Relaxed point defects in InHfRuIr (P63mc)

Each is one defect in a periodic cell, named by the atoms that it adds and removes. Nearby atoms may have rearranged, and its site needn't be the most stable one. Unless it was free, the lattice is the bulk crystal's, which may come from another functional.

One interstitial H atom (HHf8In8Ir8Ru8), relaxed in r2SCAN with the lattice free:
33
Lattice="0 0.0013 -8.5505 -4.4364 -7.6447 0.0015 -4.4365 7.6447 -0.0015" pbc="T T T"
In -6.649 -3.812 -8.513
In -4.421 -0.004 -8.533
In -0.004 -0.004 -8.533
Ru -6.649 1.27 -7.799
Ru -4.431 -2.553 -7.656
Ru -2.213 1.28 -7.669
Ru -4.431 5.091 -7.658
Hf -4.431 -5.135 -6.435
Hf -2.213 -1.273 -6.425
Hf -6.649 -1.171 -6.426
H -6.649 2.381 -6.43
Hf -4.431 2.51 -6.436
Ir -4.424 -2.553 -5.213
Ir -2.213 1.278 -5.197
Ir -4.438 5.092 -5.214
Ir -6.649 1.267 -5.048
In -6.649 -3.808 -4.281
In -4.418 -0.005 -4.259
In -0.007 -0.005 -4.259
In -2.213 -3.792 -4.19
Ru -4.449 -5.08 -3.406
Ru -6.649 -1.272 -3.411
Ru -2.213 -1.251 -3.402
Ru -4.413 2.565 -3.408
Hf -4.451 -2.538 -2.136
Hf -6.649 1.272 -2.137
Hf -2.213 1.289 -2.133
Hf -4.411 5.107 -2.137
Ir -4.444 -5.084 -0.936
Ir -6.649 -1.277 -0.93
Ir -2.213 -1.255 -0.93
Ir -4.418 2.561 -0.938
In -2.213 -3.799 -0.034
